Relaxed structures: Pm-3n V3Sn(111) on P-3m1 CaO2H2(0001)

1 cell of V3Sn(111) on 4 of CaO2H2(0001), with [01-1] along [11-20]; the film is strained by +2.5% and +2.5% in the plane and −3.0% along its normal. The learned potential PET-MAD placed the film on the substrate, for up to three pairs of terminations. DFT then relaxed up to 6 Å on each side of the interface, with the rest of the substrate held and the rest of the film rigid, and the same atoms of each slab alone.

The interface (16 Ca, 32 H, 32 O, 9 Sn and 27 V atoms), relaxed in r2SCAN+rVV10:
116
Lattice="7.1452 0 0 -3.5726 6.1879 0 0 0 44.8" pbc="T T F"
H 1.794 1.021 6.815
H 5.367 1.021 6.815
H 0.008 4.114 6.815
H 3.581 4.114 6.815
O 1.79 1.023 7.772
O 5.363 1.023 7.772
O 0.004 4.117 7.772
O 3.577 4.117 7.772
Ca -1.781 3.085 8.905
Ca 1.792 3.085 8.905
Ca -3.567 6.179 8.905
Ca 0.005 6.179 8.905
O 0.005 2.055 10.056
O 3.578 2.055 10.056
O -1.781 5.149 10.056
O 1.792 5.149 10.056
H 0 2.052 11.017
H 3.573 2.052 11.017
H -1.786 5.146 11.017
H 1.786 5.146 11.017
H 1.784 1.031 11.597
H 5.357 1.031 11.597
H -0.002 4.125 11.597
H 3.571 4.125 11.597
O 1.786 1.031 12.558
O 5.359 1.031 12.558
O 0 4.125 12.558
O 3.573 4.125 12.558
Ca 0 0 13.707
Ca 3.573 0 13.707
Ca -1.786 3.094 13.707
Ca 1.786 3.094 13.707
O 0 2.063 14.857
O 3.573 2.063 14.857
O -1.786 5.157 14.857
O 1.786 5.157 14.857
H 0 2.063 15.824
H 3.573 2.063 15.824
H -1.786 5.157 15.824
H 1.786 5.157 15.824
H 1.786 1.031 16.321
H 5.359 1.031 16.321
H 0 4.125 16.321
H 3.573 4.125 16.321
O 1.786 1.031 17.288
O 5.359 1.031 17.288
O 0 4.125 17.288
O 3.573 4.125 17.288
Ca 0 0 18.437
Ca 3.573 0 18.437
Ca -1.786 3.094 18.437
Ca 1.786 3.094 18.437
O 0 2.063 19.586
O 3.573 2.063 19.586
O -1.786 5.157 19.586
O 1.786 5.157 19.586
H -0.056 2.073 20.547
H 3.693 2.217 20.531
H 1.691 5.061 20.541
H -1.778 5.351 20.531
H 2.144 1.078 21.031
H 3.653 4.179 21.027
H -0.138 4.297 21.129
H 5.102 0.938 21.171
O 1.924 0.924 21.957
O 3.602 4.081 21.985
O 5.265 1.065 22.113
O 0.059 4.214 22.068
Ca 0.036 0.036 22.95
Ca 1.824 2.998 23.024
Ca -1.736 3.198 23.245
Ca 3.591 0.01 23.425
O 0.06 1.994 24.019
O -1.97 5.392 24.318
O 3.779 2.145 24.532
O 1.481 4.675 24.537
H 0.123 1.929 24.987
H 2.339 4.792 24.993
H 3.129 2.06 25.277
H -0.974 3.691 25.623
V -1.911 5.147 26.094
V 4.968 2.531 26.434
V 0.56 4.423 26.401
Sn 6.243 0.039 26.954
V 3.382 0.352 27.642
V 3.496 3.521 27.645
V 0.691 2.176 27.727
Sn -1.101 4.077 28.489
V 1.606 4.491 28.907
V 0.823 0.037 29.028
V 5.164 1.519 29.009
Sn 2.556 2.006 29.738
V -0.096 2.421 30.386
V 4.233 4.049 30.449
V -0.106 5.694 30.41
Sn 2.535 6.106 31.066
V 1.633 0.397 31.782
V 4.386 1.99 31.78
V 1.63 3.582 31.784
Sn -1.024 4.051 32.473
V -0.076 1.57 33.084
V 3.499 4.473 33.081
V 0.653 6.112 33.08
Sn 2.551 1.987 33.853
V 5.193 2.5 34.581
V 0.783 4.02 34.58
V -1.905 5.629 34.585
Sn 2.547 6.113 34.984
V 3.564 0.45 35.943
V 0.71 1.874 35.938
V 3.364 3.634 35.947
Sn -1.02 4.046 36.727
V 5.204 1.456 37.016
V 1.687 4.546 37.017
V -2.811 6.131 37.01
Sn 2.541 1.977 38.06

The strained slab of Pm-3n V3Sn(111) alone (9 Sn and 27 V atoms), relaxed in r2SCAN+rVV10:
36
Lattice="7.1452 0 0 -3.5726 6.1879 0 0 0 25.6" pbc="T T F"
V 5.498 2.694 6.993
V 0.462 4.261 6.992
V -1.956 5.3 6.989
Sn 2.526 6.151 7.229
V 3.334 0.303 8.148
V 0.634 2.196 8.149
V 3.617 3.584 8.148
Sn -1.046 4.09 9.167
V 0.772 0.001 9.409
V 5.157 1.517 9.41
V 1.651 4.557 9.412
Sn 2.526 2.026 10.174
V -0.073 2.417 10.944
V 4.163 4.082 10.944
V -0.084 5.769 10.944
Sn 2.527 6.152 11.553
V 1.609 0.432 12.265
V 4.362 2.026 12.263
V 1.607 3.618 12.267
Sn -1.048 4.086 12.956
V -0.1 1.605 13.567
V 3.475 4.509 13.565
V 0.629 6.148 13.563
Sn 2.528 2.023 14.336
V 5.17 2.536 15.064
V 0.76 4.056 15.063
V -1.929 5.665 15.069
Sn 2.523 6.148 15.467
V 3.541 0.486 16.427
V 0.686 1.909 16.421
V 3.341 3.669 16.43
Sn -1.044 4.081 17.21
V 5.18 1.492 17.5
V 1.664 4.581 17.501
V -2.834 6.167 17.494
Sn 2.517 2.012 18.543

The interface (16 Ca, 32 H, 32 O, 9 Sn and 27 V atoms), relaxed in r2SCAN+rVV10:
116
Lattice="7.1452 0 0 -3.5726 6.1879 0 0 0 44.8" pbc="T T F"
H 1.794 1.021 6.709
H 5.367 1.021 6.709
H 0.008 4.114 6.709
H 3.581 4.114 6.709
O 1.79 1.023 7.667
O 5.363 1.023 7.667
O 0.004 4.117 7.667
O 3.577 4.117 7.667
Ca -1.781 3.085 8.8
Ca 1.792 3.085 8.8
Ca -3.567 6.179 8.8
Ca 0.005 6.179 8.8
O 0.005 2.055 9.95
O 3.578 2.055 9.95
O -1.781 5.149 9.95
O 1.792 5.149 9.95
H 0 2.052 10.912
H 3.573 2.052 10.912
H -1.786 5.146 10.912
H 1.786 5.146 10.912
H 1.784 1.031 11.491
H 5.357 1.031 11.491
H -0.002 4.125 11.491
H 3.571 4.125 11.491
O 1.786 1.031 12.453
O 5.359 1.031 12.453
O 0 4.125 12.453
O 3.573 4.125 12.453
Ca 0 0 13.602
Ca 3.573 0 13.602
Ca -1.786 3.094 13.602
Ca 1.786 3.094 13.602
O 0 2.063 14.751
O 3.573 2.063 14.751
O -1.786 5.157 14.751
O 1.786 5.157 14.751
H 0 2.063 15.718
H 3.573 2.063 15.718
H -1.786 5.157 15.718
H 1.786 5.157 15.718
H 1.786 1.031 16.215
H 5.359 1.031 16.215
H 0 4.125 16.215
H 3.573 4.125 16.215
O 1.786 1.031 17.182
O 5.359 1.031 17.182
O 0 4.125 17.182
O 3.573 4.125 17.182
Ca 0 0 18.331
Ca 3.573 0 18.331
Ca -1.786 3.094 18.331
Ca 1.786 3.094 18.331
O 0 2.063 19.48
O 3.573 2.063 19.48
O -1.786 5.157 19.48
O 1.786 5.157 19.48
H -0.004 2.065 20.444
H 3.571 2.06 20.444
H -1.786 5.143 20.443
H 1.785 5.152 20.444
H 5.349 0.937 21
H 3.501 4.148 20.997
H 0.058 4.154 20.997
H 1.778 1.004 21.062
O 1.778 1.01 22.026
O 5.348 0.974 21.963
O 0.02 4.126 21.96
O 3.533 4.124 21.96
Ca 5.35 3.073 23.012
Ca 1.782 3.082 23.152
Ca -0.006 6.161 23.161
Ca 3.553 6.169 23.157
O -0.051 2.064 24.234
O 3.598 2.077 24.241
O -1.788 5.09 24.245
O 1.779 5.14 24.308
H 3.839 1.994 25.171
H -0.122 2.292 25.167
H -1.993 4.87 25.161
H 1.76 5.092 25.281
Sn 1.74 0.944 26.735
V 6.057 0.319 27.484
V 2.627 3.69 27.494
V 0.114 4.983 27.489
Sn 5.316 3.001 27.841
V 3.658 0.843 28.637
V 0.866 2.648 28.643
V -2.873 5.518 28.64
Sn 1.742 5.066 29.612
V 6.232 1.442 29.998
V 3.504 2.987 29.996
V -0.938 4.577 29.996
Sn 1.742 0.94 30.692
V 4.351 0.532 31.474
V 0.79 3.403 31.475
V 3.657 5.072 31.476
Sn 5.314 3.002 32.116
V -0.097 0.937 32.808
V 2.661 2.532 32.809
V -0.913 5.538 32.805
Sn 1.739 5.065 33.498
V 4.36 1.336 34.088
V 0.086 3.011 34.092
V 4.346 4.66 34.086
Sn 1.739 0.937 34.888
V 6.253 0.389 35.624
V 2.569 3.493 35.621
V -0.041 5.127 35.619
Sn 5.309 3.003 35.921
V 3.577 1.145 37.003
V 0.644 2.439 36.995
V -2.582 5.429 37.005
Sn 1.732 5.066 37.837
V -0.878 1.589 38.004
V 3.6 2.872 38.006
V -1.098 4.533 38.01

The strained slab of Pm-3n V3Sn(111) alone (9 Sn and 27 V atoms), relaxed in r2SCAN+rVV10:
36
Lattice="7.1452 0 0 -3.5726 6.1879 0 0 0 25.6" pbc="T T F"
Sn 1.742 0.936 7.168
V 6.13 0.376 8.054
V 2.647 3.595 8.057
V 0.024 5.013 8.058
Sn 5.317 2.993 8.395
V 3.621 0.842 9.18
V 0.879 2.603 9.181
V -2.848 5.54 9.179
Sn 1.742 5.056 10.116
V 6.246 1.428 10.533
V 3.492 2.97 10.53
V -0.94 4.585 10.531
Sn 1.742 0.932 11.254
V 4.359 0.514 12.005
V 0.795 3.406 12.005
V 3.645 5.062 12.006
Sn 5.315 2.994 12.652
V -0.097 0.929 13.344
V 2.661 2.524 13.345
V -0.912 5.53 13.341
Sn 1.74 5.057 14.034
V 4.36 1.328 14.624
V 0.086 3.003 14.628
V 4.347 4.652 14.622
Sn 1.739 0.929 15.424
V 6.254 0.381 16.16
V 2.569 3.485 16.157
V -0.04 5.119 16.155
Sn 5.309 2.995 16.457
V 3.577 1.137 17.539
V 0.644 2.431 17.532
V -2.582 5.421 17.541
Sn 1.733 5.058 18.373
V -0.877 1.581 18.54
V 3.6 2.864 18.542
V -1.098 4.525 18.546
